Relaxed structures from a DFT study of interstitial C in GaAlAs2 (P-4m2)

They can include metastable forms and reference structures, such as a clean host or a free molecule. Learned potentials proposed many of the starting structures, and made any amorphous part.

A periodic cell (Al12As24CGa12, charge +2), relaxed in r2SCAN:
49
Lattice="-4.0142 -8.0284 -5.6691 4.0142 -8.0284 5.6691 -8.0284 4.0142 5.6691" pbc="T T T"
C -4.046 -6.003 -3.366
Al -5.911 -6.016 -2.694
Al -2.217 -5.998 -2.49
As -2.028 -12.037 -1.439
As -6.035 -8.061 -1.378
As -6.037 -3.977 -1.362
As -2.027 -8.099 -1.33
As -2.021 -3.903 -1.324
Ga -4.015 -12.056 0.04
Ga 0.009 -8.002 0.037
Ga -8.083 -4.039 -0.012
Ga -0.001 -4.033 0.049
Ga -4.05 -8.063 0.056
Ga -4.045 -3.96 0.051
As -4.004 -10.062 1.448
As -8.064 -6.035 1.381
As -3.99 -6.007 1.394
As -8.338 -2.01 1.402
As 0.011 -9.995 1.476
As -0.003 -6.023 1.456
As -4.122 -1.986 1.472
As -0.047 -2.036 1.478
Al -6.023 -5.946 2.727
Al -6.053 -10.042 2.759
Al -10.034 -5.993 2.816
Al -6.176 -2.004 2.847
Al -2.023 -10.039 2.875
Al -2.022 -6.023 2.856
Al -2.094 -2.007 2.873
As -5.963 -12.115 4.093
As -5.954 -7.967 4.099
As 1.98 -8.026 4.221
As -6.073 -4.017 4.223
As -6.08 -0.001 4.23
As -2.004 -8.032 4.263
As -1.993 -4.02 4.253
Ga -7.972 -7.61 5.386
Ga -7.984 3.581 5.366
Ga -4.035 -8.018 5.641
Ga -4.029 -4.013 5.615
Ga -4.059 -0.018 5.636
Ga -0.005 -8.043 5.699
As -7.321 -10.04 6.368
As -3.982 -6.02 7.034
As -4.039 -2.019 7.045
As 0.159 -6.044 7.097
Al -1.93 -6.107 8.389
Al -5.955 -6.026 8.472
Al -5.994 -2 8.484

A periodic cell (Al12As24CGa12, charge +4), relaxed in r2SCAN:
49
Lattice="-4.0142 -8.0284 -5.6691 4.0142 -8.0284 5.6691 -8.0284 4.0142 5.6691" pbc="T T T"
Al -2.288 -10.205 -2.993
Al -6.051 -5.988 -2.929
As -6.013 -8.014 -1.538
As -2.034 -4.272 -1.545
As -6.019 -4.017 -1.47
As -2.025 -12.038 -1.416
As -1.884 -8.196 -1.008
Ga -4 -4.038 -0.091
Ga -8.021 -3.812 -0.143
Ga -4.206 -8.002 0.087
As -0.156 -2.08 1.247
As -0.059 -14.109 1.323
As -4.035 -2.016 1.335
As -7.946 -1.832 1.303
As -4.016 -10.047 1.404
As -4.092 -5.973 1.419
As -0.024 -6.008 1.432
As 0.024 -10.138 1.469
As -8.183 -5.3 1.847
Al -9.991 -2.294 2.517
Al -5.998 -9.983 2.821
Al -2.016 -10.028 2.805
Al -2.048 -5.998 2.807
Al 1.978 -6.043 2.83
C -9.476 -4.243 2.841
Al -6.005 -1.965 2.759
Al -2.067 -2.041 2.75
Al -5.986 -5.92 2.971
As -6.039 -11.991 4.203
As 1.981 -8.092 4.178
As -6.021 -7.98 4.239
As -1.996 -7.991 4.185
As -2.019 -3.987 4.221
As -6.071 0.051 4.186
As -5.945 -3.894 4.294
Ga -4.035 -0.348 5.372
Ga -8.007 -8.063 5.629
Ga 0 -8.045 5.593
Ga -3.971 -7.89 5.584
Ga -0.031 -4.017 5.625
Ga -8.095 -0.116 5.556
Ga -3.944 -3.956 5.698
Ga -7.734 -4.075 5.88
As -0.014 -6.019 7.023
As -4.012 -5.957 7.087
As -4.017 -1.95 7.144
Al -1.981 -5.973 8.438
Al -5.984 -6.171 8.501
Ga -4.049 -4.055 11.224

A periodic cell (Al12As24CGa12, atomic moments summing to 1 μB), relaxed in r2SCAN:
49
Lattice="-4.0142 -8.0284 -5.6691 4.0142 -8.0284 5.6691 -8.0284 4.0142 5.6691" pbc="T T T"
Al -5.998 -6.017 -2.918
C -2.01 -8.037 -2.569
As -2.008 -11.839 -1.523
As -5.991 -8.042 -1.514
As -1.994 -4.223 -1.53
As -5.989 -4.032 -1.498
As -2.014 -8.116 -0.718
Ga -3.994 -12.002 -0.061
Ga -7.994 -4.019 -0.093
Ga -3.984 -4.046 -0.074
Ga -4.25 -8.023 0.207
As -0.057 -14.013 1.259
As -7.977 -6.048 1.278
As -0.077 -2.079 1.27
As -7.971 -1.994 1.281
As -3.998 -2.022 1.34
As -4.07 -10.087 1.488
As 0.061 -10.08 1.484
As -4.073 -5.954 1.478
As 0.048 -5.933 1.477
Al -10.054 -5.874 2.531
Al -10.043 -2.166 2.545
Al -6.016 -2.012 2.749
Al -2 -10.031 2.813
Al -6.093 -5.998 2.838
Al -2.006 -5.994 2.812
Al -2 -2.042 2.767
Al -6.072 -10.066 2.861
As -6.045 -12.079 4.226
As -6.035 -8.016 4.207
As -1.99 -8.008 4.179
As 2.007 -8.034 4.155
As -6.053 -3.985 4.226
As -2.02 -4.002 4.231
As -6 -0.018 4.156
Ga -8.029 -0.068 5.548
Ga 3.967 -8.052 5.612
Ga -3.994 -8.007 5.585
Ga 0.022 -8.023 5.606
Ga -8.061 -7.95 5.591
Ga -3.985 -0.031 5.571
Ga -4.032 -4.008 5.652
Ga -7.815 -3.987 5.904
As -4.008 -6.033 7.042
As 0.017 -6.008 7.015
As -4.018 -1.994 7.058
Al -1.99 -6.021 8.436
Al -5.966 -6.127 8.523
Al -5.983 -1.906 8.527

A periodic cell (Al12As24CGa12, charge -2), relaxed in r2SCAN:
49
Lattice="-4.0142 -8.0284 -5.6691 4.0142 -8.0284 5.6691 -8.0284 4.0142 5.6691" pbc="T T T"
Ga -4.065 -7.929 -5.45
C -4.056 -6.761 -3.872
Al -5.756 -6.321 -2.982
Al -2.342 -6.221 -3.033
Al -2.069 -10.046 -2.887
As -2.054 -12.055 -1.552
As -6.012 -4.226 -1.489
As -1.989 -4.145 -1.515
As -6.063 -8.175 -1.381
As -1.993 -8.07 -1.443
Ga -3.983 -4.061 -0.087
Ga -4 -8.134 -0.024
Ga -7.992 -4.061 -0.042
Ga -0.066 -4.001 -0.026
As 0.062 -9.814 1.316
As -3.98 -6.069 1.345
As -3.971 -10.146 1.403
As -8.062 -6.069 1.399
As 0.017 -5.97 1.405
As -8.174 -2.084 1.413
As -4.052 -2.073 1.387
As -0.061 -2.052 1.395
As -0.012 -12.728 1.644
Al -1.899 -10.252 2.747
Al -5.99 -6.012 2.717
Al -5.991 -10.123 2.806
Al -2.003 -6.146 2.809
Al -2.039 -2.122 2.84
Al -6.093 -2.021 2.768
As -5.917 -8.017 4.069
As -2.002 -8.193 4.189
As -1.994 -4.146 4.24
As -6.014 -4.024 4.173
As -6.042 -0.043 4.234
As -6.083 -12.059 4.297
As 2.056 -8.09 4.262
Ga -7.987 -7.666 5.283
Ga -4.01 -8.123 5.646
Ga 0.005 -8.093 5.625
Ga -4.015 -4.09 5.636
Ga -8.024 -3.862 5.594
Ga 0.049 -4.128 5.67
Ga -4.043 -0.078 5.681
As -3.973 -6.097 7.06
As 0.095 -6.129 7.105
As -4.014 -2.098 7.087
Al -6.007 -6.104 8.468
Al -1.958 -6.039 8.517
Al -6.015 -2.095 8.496

A periodic cell (Al12As24CGa12, charge -1, atomic moments summing to 0.5 μB), relaxed in r2SCAN:
49
Lattice="-4.0142 -8.0284 -5.6691 4.0142 -8.0284 5.6691 -8.0284 4.0142 5.6691" pbc="T T T"
Ga -4.043 -7.917 -5.434
C -4.057 -6.664 -3.886
Al -2.29 -6.304 -2.964
Al -2.068 -10.088 -2.901
Al -5.778 -6.351 -2.9
As -2.027 -4.148 -1.574
As -2.037 -12.072 -1.528
As -6.026 -4.214 -1.511
As -6.061 -8.217 -1.368
As -2.004 -8.137 -1.413
Ga -8.014 -4.08 -0.059
Ga -4.005 -4.066 -0.114
Ga -0.061 -4.011 -0.075
Ga -4.017 -8.142 0.003
As 0.053 -9.81 1.329
As -3.978 -6.059 1.331
As -3.982 -10.148 1.418
As -8.058 -6.081 1.388
As 0.012 -5.963 1.392
As -8.168 -2.099 1.402
As -4.046 -2.086 1.369
As -0.067 -2.056 1.378
As -0.025 -12.737 1.625
Al -5.986 -6.005 2.705
Al -1.927 -10.192 2.776
Al -6.008 -10.121 2.809
Al -2.004 -6.132 2.802
Al -2.042 -2.146 2.828
Al -6.084 -2.032 2.755
As -5.887 -8.01 4.06
As -1.999 -8.162 4.206
As -1.982 -4.147 4.245
As -6.01 -4.026 4.167
As -6.041 -0.046 4.211
As -6.094 -12.055 4.297
As 2.058 -8.07 4.286
Ga -7.937 -7.624 5.256
Ga 0.006 -8.085 5.64
Ga -4.011 -4.083 5.626
Ga -8.006 -3.863 5.595
Ga -4.004 -8.109 5.659
Ga 0.052 -4.131 5.685
Ga -4.058 -0.088 5.676
As -3.975 -6.078 7.06
As 0.103 -6.128 7.126
As -4.018 -2.099 7.081
Al -5.996 -6.055 8.474
Al -1.965 -6.034 8.515
Al -6.014 -2.093 8.491

A periodic cell (Al12As24CGa12, charge +1, atomic moments summing to 0.5 μB), relaxed in r2SCAN:
49
Lattice="-4.0142 -8.0284 -5.6691 4.0142 -8.0284 5.6691 -8.0284 4.0142 5.6691" pbc="T T T"
Al -5.997 -6.022 -2.916
C -2.021 -8.022 -2.483
As -2.013 -11.836 -1.5
As -6.035 -8.051 -1.52
As -2.001 -4.197 -1.538
As -5.993 -4.043 -1.498
As -2.015 -8.035 -0.682
Ga -3.989 -4.051 -0.089
Ga -7.998 -4.016 -0.095
Ga -4.329 -8.103 0.207
As -0.041 -14.024 1.274
As -7.992 -6.024 1.307
As -7.957 -1.996 1.281
As -3.998 -2.041 1.332
As -0.086 -2.047 1.273
As 0.027 -10.065 1.449
As -4.04 -5.995 1.43
As -4.065 -10.136 1.489
As 0.046 -5.906 1.472
Al -10.01 -2.142 2.545
Al -10.086 -5.874 2.553
Al -6.001 -2.003 2.744
Al -2.005 -10.036 2.825
Al -6.075 -6.022 2.825
Al -2.003 -6.016 2.817
Al -2.016 -2.051 2.766
Al -6.078 -10.071 2.857
As -6.039 -12.08 4.22
As -6.021 -8.027 4.203
As -1.988 -8.02 4.186
As 2.001 -8.017 4.154
As -6.009 -3.989 4.194
As -2.013 -4.014 4.219
As -6.01 -0.014 4.155
Ga -8.032 -0.033 5.543
Ga -8.042 -7.961 5.582
Ga -3.993 -8.001 5.593
Ga 0.024 -8.04 5.608
Ga -4.009 -4.007 5.649
Ga 0.01 -4.024 5.609
Ga -4.022 -0.016 5.593
Ga -7.731 -3.949 5.897
As -4.007 -6.025 7.038
As 0.019 -6.036 7.022
As -4.02 -1.991 7.055
Al -1.992 -6.022 8.436
Al -5.972 -6.091 8.502
Al -5.978 -1.895 8.522
Ga -4.057 -4.024 11.261

A periodic cell (Al12As24CGa12, charge +3, atomic moments summing to 0.6 μB), relaxed in r2SCAN:
49
Lattice="-4.0142 -8.0284 -5.6691 4.0142 -8.0284 5.6691 -8.0284 4.0142 5.6691" pbc="T T T"
Al -2.3 -10.194 -3.013
Al -6.047 -5.989 -2.929
As -6.015 -8.015 -1.534
As -2.029 -4.285 -1.549
As -6.013 -4.029 -1.478
As -2.017 -12.023 -1.426
As -1.872 -8.193 -1.014
Ga -3.999 -4.048 -0.084
Ga -8.018 -3.825 -0.14
Ga -4.185 -8.015 0.078
As -0.172 -2.083 1.228
As -0.055 -14.105 1.32
As -4.041 -2.018 1.326
As -7.951 -1.842 1.288
As -4.01 -10.058 1.405
As -4.092 -5.984 1.422
As -0.018 -6.006 1.439
As 0.038 -10.144 1.486
As -8.177 -5.313 1.844
Al -9.995 -2.297 2.514
Al -2.075 -2.045 2.749
Al -5.99 -9.972 2.834
Al -2.011 -10.029 2.816
Al -2.049 -6.004 2.813
Al 1.979 -6.034 2.84
C -9.499 -4.253 2.82
Al -6.014 -1.974 2.755
Al -5.999 -5.913 2.97
As -6.037 -11.996 4.199
As 1.978 -8.097 4.173
As -6.019 -7.974 4.238
As -1.999 -8.001 4.181
As -2.017 -3.989 4.219
As -6.067 0.047 4.177
As -5.95 -3.89 4.303
Ga -4.039 -0.321 5.387
Ga -8.008 -8.043 5.638
Ga -0.005 -8.031 5.599
Ga -3.974 -7.881 5.593
Ga -0.024 -4.015 5.627
Ga -8.095 -0.125 5.553
Ga -3.95 -3.944 5.703
Ga -7.755 -4.083 5.894
As -0.008 -6.022 7.02
As -4.004 -5.955 7.082
As -4.011 -1.938 7.15
Al -1.979 -5.962 8.442
Al -5.973 -6.168 8.512
Ga -4.057 -4.036 11.227

A periodic cell (Al12As24CGa12, charge +2), relaxed in r2SCAN:
49
Lattice="-4.0142 -8.0284 -5.6691 4.0142 -8.0284 5.6691 -8.0284 4.0142 5.6691" pbc="T T T"
Al -5.952 -5.871 -2.765
As -1.98 -12.107 -1.412
As -2.017 -8.084 -1.414
As -6.063 -7.967 -1.44
As -2.053 -4.074 -1.416
Ga -4.066 -8.026 -0.052
Ga -7.977 -3.969 -0.053
Ga -4.089 -3.876 -0.055
Ga -3.977 -12.074 0.002
Ga -8.016 -8.03 0.048
Ga -11.958 -4.092 0.066
As -4.225 -5.942 1.25
As 0.102 -10.189 1.324
As -4.062 -10.025 1.344
As -8.055 -5.988 1.382
As -8.024 -2.018 1.431
As 0.026 -14.116 1.45
As 0.004 -2.074 1.528
As -3.99 -2.007 1.501
As -0.116 -6.676 1.871
Al -1.969 -9.701 2.519
Al -2.33 -5.9 2.662
Al -6.034 -10.079 2.8
C -1.518 -7.744 2.8
Al -6.091 -6.008 2.809
Al -10.015 -2.075 2.845
Al -6.036 -2.011 2.84
Al -9.992 -6.078 2.859
Al -2.015 -2.019 2.916
Al 2.048 -6.137 2.977
As -1.991 -11.742 4.141
As -5.994 -8.056 4.163
As -6.01 -4.02 4.226
As -6.003 -12.052 4.257
As 2.11 -8.146 4.338
As -2.014 -4.082 4.279
As -6.001 -0.033 4.272
As -1.794 -7.889 4.67
Ga -8.058 0.258 5.491
Ga -7.969 -8.171 5.631
Ga -8.007 -4.173 5.59
Ga -4.103 -8.049 5.696
Ga -4.035 -4.025 5.684
Ga 0.287 -7.962 5.929
As -3.992 -6.024 7.098
As -4.068 -2.033 7.105
As 0.071 -5.937 7.218
Al -6.003 -6.077 8.504
Al -1.997 -6.027 8.531

A periodic cell (Al12As24CGa12, charge +2), relaxed in r2SCAN:
49
Lattice="-4.0142 -8.0284 -5.6691 4.0142 -8.0284 5.6691 -8.0284 4.0142 5.6691" pbc="T T T"
Al -2.665 -5.392 -2.854
Al -6.169 -5.99 -2.846
As -1.705 -8.046 -1.572
As -2.074 -11.982 -1.475
As -5.989 -8.007 -1.488
As -6.025 -3.979 -1.436
As -2.094 -3.758 -1.264
Ga -3.928 -7.909 -0.145
Ga -8.019 -4.215 -0.063
Ga -4.034 -11.99 0.003
Ga 0.01 -4.044 0.023
Ga -4.114 -3.93 0.114
As -0.295 -13.973 1.241
As -3.98 -9.93 1.328
As -0.036 -10.042 1.444
As -7.944 -6.136 1.401
As -3.979 -5.999 1.4
As -0.022 -6.041 1.426
As 0.001 -1.985 1.387
As -4.017 -1.923 1.461
As -7.952 -2.279 1.585
Al -9.994 -6.097 2.681
Al -5.98 -10.015 2.792
Al -2.057 -9.986 2.836
Al -5.955 -6.086 2.844
C -9.334 -2.689 2.821
Al -1.987 -2.012 2.828
Al 1.96 -9.907 2.852
Al -2.023 -6.052 2.878
Al -5.89 -2.058 2.977
As -6.015 -12.021 4.238
As -1.992 -4.017 4.235
As -6.032 -8.071 4.278
As -2.1 -8.054 4.329
As 1.963 -7.931 4.255
As -5.908 -4.093 4.273
As -6.021 -0.015 4.282
Ga -8.103 -7.928 5.562
Ga -3.957 -0.109 5.64
Ga -0.049 -7.972 5.676
Ga -3.939 -4.098 5.711
Ga -7.835 -4.048 5.73
Ga -4.113 -8.139 5.812
As -0.108 -5.969 7.082
As -3.996 -2.068 7.097
As -4.053 -6.081 7.159
Al -2.05 -6.038 8.542
Al -6.019 -1.963 8.48
Ga -4.026 -4.021 11.288

A periodic cell (Al24As48CGa24, charge +2), relaxed in r2SCAN:
97
Lattice="8.0284 0 -11.3381 4.0142 12.0426 -5.6691 8.0284 4.0142 11.3381" pbc="T T T"
As 10.071 8.045 -12.78
As 10.052 12.009 -12.713
As 14.045 11.963 -12.665
Ga 12.056 8.053 -11.323
Ga 12.031 12.019 -11.261
As 8.67 2.017 -10.641
As 12.067 6.039 -9.915
As 8.055 6.093 -9.902
As 8.072 10.03 -9.947
As 12.042 10.022 -9.861
As 16.049 14.056 -9.907
C 8.006 2.013 -9.01
Al 10.079 6.051 -8.497
Al 10.034 10.037 -8.469
Al 14.06 10.036 -8.478
Al 6.135 2.013 -8.352
Al 9.863 2.013 -8.18
As 6.115 11.974 -7.23
As 6.058 8.023 -7.108
As 10.04 8.033 -7.064
As 14.06 8.027 -7.082
As 10.026 12.056 -7.069
As 14.042 12.051 -7.085
As 6.039 4.063 -7.048
As 10.033 4.108 -6.998
Ga 12.062 8.031 -5.66
Ga 8.02 12.016 -5.661
Ga 12.04 12.056 -5.664
Ga 16.053 12.059 -5.692
Ga 12.069 4.038 -5.626
Ga 8.018 4.064 -5.597
Ga 8.04 8.017 -5.649
As 4.046 2.008 -4.266
As 4.07 6.033 -4.275
As 12.037 10.041 -4.253
As 16.063 10.05 -4.282
As 8.035 2.023 -4.226
As 8.039 6.05 -4.182
As 12.055 6.041 -4.216
As 4.023 9.982 -4.23
As 8.039 10.026 -4.238
As 16.029 14.047 -4.247
As 11.956 14.054 -4.24
Al 14.098 6.027 -2.876
Al 14.056 10.065 -2.878
Al 6.03 2.013 -2.818
Al 10.039 2.019 -2.81
Al 6.027 6.035 -2.795
Al 10.056 6.029 -2.793
Al 6.048 10.019 -2.825
Al 10.047 10.026 -2.822
Al 14.002 14.056 -2.846
Al 18.034 14.066 -2.841
As 2.106 4.089 -1.569
As 6.029 4.013 -1.401
As 10.058 4.021 -1.392
As 14.03 4.027 -1.446
As 6.035 8.038 -1.391
As 10.066 8.033 -1.393
As 14.042 8.028 -1.45
As 10.003 12.043 -1.435
As 14.048 12.047 -1.441
Ga 16.128 8.454 -0.307
Ga 16.076 12.084 -0.056
Ga 8.039 4.022 0.017
Ga 4.014 4.054 -0.002
Ga 8.053 8.03 0.021
Ga 12.061 8.031 0.043
Ga 8.05 12.022 0.048
Ga 12.034 12.046 -0.038
Ga 12.049 4.029 0.05
As 3.743 2.016 1.403
As 8.073 6.024 1.433
As 12.048 10.057 1.41
As 12.042 14.044 1.384
As 12.185 6.033 1.468
As 8.038 10.023 1.452
Al 14.078 13.966 2.731
Al 5.909 2.011 2.838
Al 6.055 6.034 2.833
Al 10.106 6.027 2.82
Al 10.052 10.04 2.836
Al 14.041 10.036 2.824
Al 10.043 14.028 2.802
As 5.995 4.021 4.232
As 10.043 4.019 4.226
As 10.059 8.031 4.231
As 10.044 12.05 4.241
Ga 12.104 15.646 5.364
Ga 8.03 3.999 5.624
Ga 8.05 8.041 5.64
Ga 12.067 12.012 5.623
Ga 12.03 4.011 5.659
Ga 12.037 8.036 5.665
As 8.041 6.016 7.038
Al 10.045 6.02 8.421
Al 10.071 10.13 8.397

A periodic cell (Al24As48CGa24, atomic moments summing to 1 μB), relaxed in r2SCAN:
97
Lattice="8.0284 0 -11.3381 4.0142 12.0426 -5.6691 8.0284 4.0142 11.3381" pbc="T T T"
Al 10.032 6.025 -14.169
Al 10.036 10.027 -14.163
As 10.028 8.029 -12.75
As 10.031 12.042 -12.742
As 14.041 11.959 -12.003
Ga 12.051 8.05 -11.355
Ga 8.026 8.02 -11.322
Ga 11.811 12.04 -11.066
As 7.966 2.049 -9.978
As 8.023 6.003 -9.916
As 12.039 6.039 -9.92
As 8.013 10.027 -9.903
As 11.992 9.965 -9.807
As 16.093 14.11 -9.819
Al 10.03 1.871 -8.71
Al 6.024 2.017 -8.492
Al 10.036 5.928 -8.505
Al 6.021 6.012 -8.503
Al 14.049 10.035 -8.454
Al 9.985 9.975 -8.445
As 10.033 3.851 -7.14
As 6.016 4.012 -7.076
As 10.02 7.941 -7.09
As 6.017 8.015 -7.094
As 14.043 8.021 -7.063
As 6.015 12.038 -7.071
As 10.032 12.038 -7.107
As 14.046 12.049 -7.059
Ga 8.04 3.994 -5.687
Ga 12.019 3.996 -5.685
Ga 8.032 7.978 -5.684
Ga 12.019 8.018 -5.661
Ga 8.05 12.04 -5.677
Ga 12.018 12.044 -5.665
Ga 4.035 3.997 -5.619
Ga 16.063 12.044 -5.649
As 12.015 6.006 -4.252
As 3.947 10.006 -4.313
As 8.075 9.996 -4.316
As 4.006 1.99 -4.216
As 4.014 6.028 -4.233
As 8.021 5.998 -4.248
As 12.023 10.039 -4.247
As 16.049 10.039 -4.231
As 12.031 14.047 -4.236
As 16.049 14.054 -4.227
As 7.982 2.074 -4.147
Al 6.012 10.183 -3.048
Al 1.992 1.999 -2.815
Al 10.031 2.014 -2.788
Al 5.98 2.056 -2.77
Al 10.018 6.018 -2.829
Al 14.026 6.015 -2.845
Al 6.023 6.103 -2.823
Al 10.018 10.022 -2.832
Al 14.028 10.048 -2.84
Al 14.037 14.054 -2.823
C 6.015 12.05 -2.514
As 14.007 8.035 -1.454
As 6.014 8.191 -1.478
As 1.994 4.022 -1.424
As 10.021 4.025 -1.392
As 14.038 4.038 -1.401
As 6.014 4.09 -1.411
As 10.025 8.025 -1.414
As 10.02 12.041 -1.417
As 14.047 12.045 -1.413
Ga 8.009 4.03 0.024
Ga 12.033 4.017 0.019
Ga 16.033 4.025 0.003
Ga 4.016 4.06 -0.019
Ga 12.031 8.025 0.007
Ga 8 8.051 -0.022
Ga 16.013 8.051 -0.048
Ga 12.038 12.034 0.005
Ga 16.039 16.05 0.013
Ga 8.245 12.036 0.266
As 4.062 2.044 1.351
As 8.013 6.047 1.427
As 12.039 6.021 1.44
As 12.038 10.027 1.433
As 12.035 14.043 1.43
As 8.075 9.963 1.529
Al 6.003 2.02 2.837
Al 6.008 6.027 2.84
Al 10.026 6.03 2.842
Al 14.037 14.049 2.848
Al 10.076 9.984 2.903
Al 10.068 14.075 2.892
As 10.024 12.029 4.244
As 6.011 4.017 4.255
As 10.02 4.021 4.256
As 10.058 7.995 4.311
Ga 12.024 12.014 5.645
Ga 8.015 4.012 5.682
Ga 8.026 8.025 5.694
As 8.019 6.015 7.105

A periodic cell (Al24As48CGa24, charge -2), relaxed in r2SCAN:
97
Lattice="8.0284 0 -11.3381 4.0142 12.0426 -5.6691 8.0284 4.0142 11.3381" pbc="T T T"
Al 10.056 10.046 -14.174
As 10.015 8.056 -12.773
As 10.003 12.013 -12.718
As 14.075 11.999 -12.699
Ga 12.02 8.008 -11.336
Ga 12.033 12.005 -11.337
Ga 8.021 0.102 -11.029
As 8.029 6.271 -10.028
As 12.024 5.997 -9.914
As 12.028 10.008 -9.897
As 7.989 10.159 -9.874
As 16.08 14.058 -9.876
As 8.025 3.314 -9.696
C 8.02 1.292 -9.486
Al 6.314 1.822 -8.635
Al 9.731 1.818 -8.632
Al 6.088 5.934 -8.555
Al 9.971 5.919 -8.546
Al 10.014 10.004 -8.493
Al 14.041 10.024 -8.495
Al 5.99 10.068 -8.454
As 6.012 3.904 -7.141
As 10.022 3.888 -7.127
As 6.029 7.992 -7.138
As 10.018 7.964 -7.114
As 14.041 8.016 -7.085
As 10 12.037 -7.112
As 14.037 12.052 -7.099
As 5.918 12.07 -7.016
Ga 4.013 0.062 -5.652
Ga 4.074 4.028 -5.663
Ga 8.014 4.006 -5.717
Ga 11.968 4.009 -5.66
Ga 4.053 8.018 -5.697
Ga 8.012 8.02 -5.681
Ga 12.014 8.018 -5.675
Ga 7.985 12.047 -5.686
Ga 12.001 12.078 -5.705
Ga 16.061 12.075 -5.693
As 8.015 1.999 -4.263
As 4.034 6.047 -4.276
As 8.019 6.005 -4.258
As 11.99 10.073 -4.301
As 16.051 10.063 -4.285
As 16.055 14.075 -4.258
As 3.993 2.042 -4.23
As 12.038 6.02 -4.235
As 4.025 9.96 -4.243
As 8 10.028 -4.25
As 11.973 14.069 -4.25
Al 10.018 2.009 -2.854
Al 14.003 10.118 -2.927
Al 14.017 14.091 -2.873
Al 6.013 2.002 -2.849
Al 6.017 6.011 -2.837
Al 10.02 6.023 -2.839
Al 14.052 6.021 -2.841
Al 6.002 10.012 -2.797
Al 10.01 10.036 -2.837
As 2.068 4.076 -1.577
As 13.978 8.114 -1.578
As 14.035 12.1 -1.461
As 5.993 4.003 -1.421
As 10.026 4.011 -1.426
As 14.123 4.068 -1.351
As 6.024 7.997 -1.395
As 10.047 8.026 -1.411
As 10.017 12.046 -1.414
Ga 16.056 8.422 -0.371
Ga 3.963 3.992 -0.001
Ga 8.008 4.026 -0.012
Ga 12.055 4.048 -0.022
Ga 8.038 8.019 0.016
Ga 12.087 8.022 0.002
Ga 12.043 12.051 -0.009
Ga 16.036 12.256 -0.029
Ga 8.028 12.03 0.051
As 3.865 1.982 1.425
As 8.065 6.017 1.444
As 12.175 6.02 1.433
As 12.066 10.035 1.414
As 12.043 14.063 1.419
As 8.046 10.017 1.459
Al 5.911 2.008 2.82
Al 6.018 6.003 2.831
Al 10.125 6.038 2.819
Al 10.066 10.037 2.847
Al 10.061 14.113 2.873
As 10.041 4.037 4.238
As 10.054 12.067 4.236
As 5.982 4.004 4.258
As 10.071 8.034 4.259
Ga 8.018 4.016 5.642
Ga 8.04 8.031 5.651
As 8.023 6.02 7.073
Al 10.06 10.105 8.43
Al 10.017 5.996 8.504

A periodic cell (Al24As48CGa24, charge -1, atomic moments summing to 0.5 μB), relaxed in r2SCAN:
97
Lattice="8.0284 0 -11.3381 4.0142 12.0426 -5.6691 8.0284 4.0142 11.3381" pbc="T T T"
Al 10.048 10.016 -14.177
As 10.022 8.039 -12.767
As 14.068 11.935 -12.661
As 10.008 11.954 -12.682
Ga 12.026 7.998 -11.333
Ga 12.031 11.981 -11.29
Ga 8.022 0.116 -11.035
As 8.03 6.266 -10.027
As 12.034 5.995 -9.904
As 12.029 9.983 -9.874
As 7.991 10.156 -9.866
As 16.074 14.055 -9.877
As 8.025 3.306 -9.71
C 8.024 1.38 -9.497
Al 6.287 1.771 -8.54
Al 9.764 1.754 -8.53
Al 6.072 5.979 -8.547
Al 9.985 5.958 -8.537
Al 10.012 10.002 -8.479
Al 14.047 10.019 -8.481
Al 5.984 10.073 -8.451
As 6.031 3.916 -7.164
As 10.011 3.895 -7.149
As 6.028 8.007 -7.121
As 10.013 7.97 -7.089
As 14.049 8.011 -7.078
As 10.004 12.032 -7.098
As 14.036 12.047 -7.091
As 5.925 12.076 -7.004
Ga 4.063 4.017 -5.69
Ga 8.017 3.995 -5.714
Ga 11.987 3.987 -5.685
Ga 4.042 8.03 -5.695
Ga 8.007 8.011 -5.659
Ga 12.024 8.013 -5.67
Ga 7.992 12.045 -5.676
Ga 12.008 12.069 -5.691
Ga 16.059 12.069 -5.69
As 8.018 1.993 -4.255
As 4.048 6.038 -4.293
As 8.021 5.989 -4.252
As 12.027 5.999 -4.251
As 11.992 10.062 -4.291
As 16.057 10.059 -4.276
As 16.049 14.065 -4.252
As 4.001 2.047 -4.231
As 4.027 9.978 -4.234
As 8.008 10.025 -4.241
As 11.975 14.063 -4.247
Al 14.006 10.118 -2.92
Al 14.014 14.082 -2.867
Al 6.014 1.994 -2.838
Al 10.022 2.006 -2.841
Al 6.017 5.992 -2.832
Al 10.024 6.01 -2.833
Al 14.045 6.008 -2.845
Al 6.011 9.977 -2.798
Al 10.017 10.023 -2.825
As 2.079 4.072 -1.561
As 13.962 8.105 -1.576
As 14.031 12.095 -1.451
As 5.989 3.99 -1.407
As 10.03 4.006 -1.413
As 6.028 7.976 -1.39
As 10.054 8.012 -1.402
As 10.021 12.039 -1.415
As 14.121 4.067 -1.339
Ga 16.05 8.446 -0.403
Ga 3.968 3.983 0.023
Ga 8.01 4.019 -0.006
Ga 12.055 4.039 -0.009
Ga 8.042 8.009 0.02
Ga 12.083 8.017 0.021
Ga 12.039 12.051 -0.002
Ga 16.034 12.257 -0.03
Ga 8.049 12.024 0.059
As 8.07 6.009 1.446
As 12.057 10.038 1.421
As 12.039 14.062 1.424
As 3.857 1.968 1.455
As 12.187 6.007 1.454
As 8.041 10.009 1.457
Al 5.921 2.001 2.826
Al 6.03 6.003 2.838
Al 10.123 6.032 2.825
Al 10.057 10.036 2.849
Al 10.06 14.111 2.878
As 10.037 4.03 4.238
As 10.049 12.065 4.238
As 5.997 3.999 4.254
As 10.059 8.03 4.254
Ga 8.021 4.014 5.651
Ga 12.018 4.075 5.696
Ga 8.039 8.027 5.664
As 8.022 6.016 7.081
Al 10.072 10.095 8.426
Al 10.018 5.997 8.506
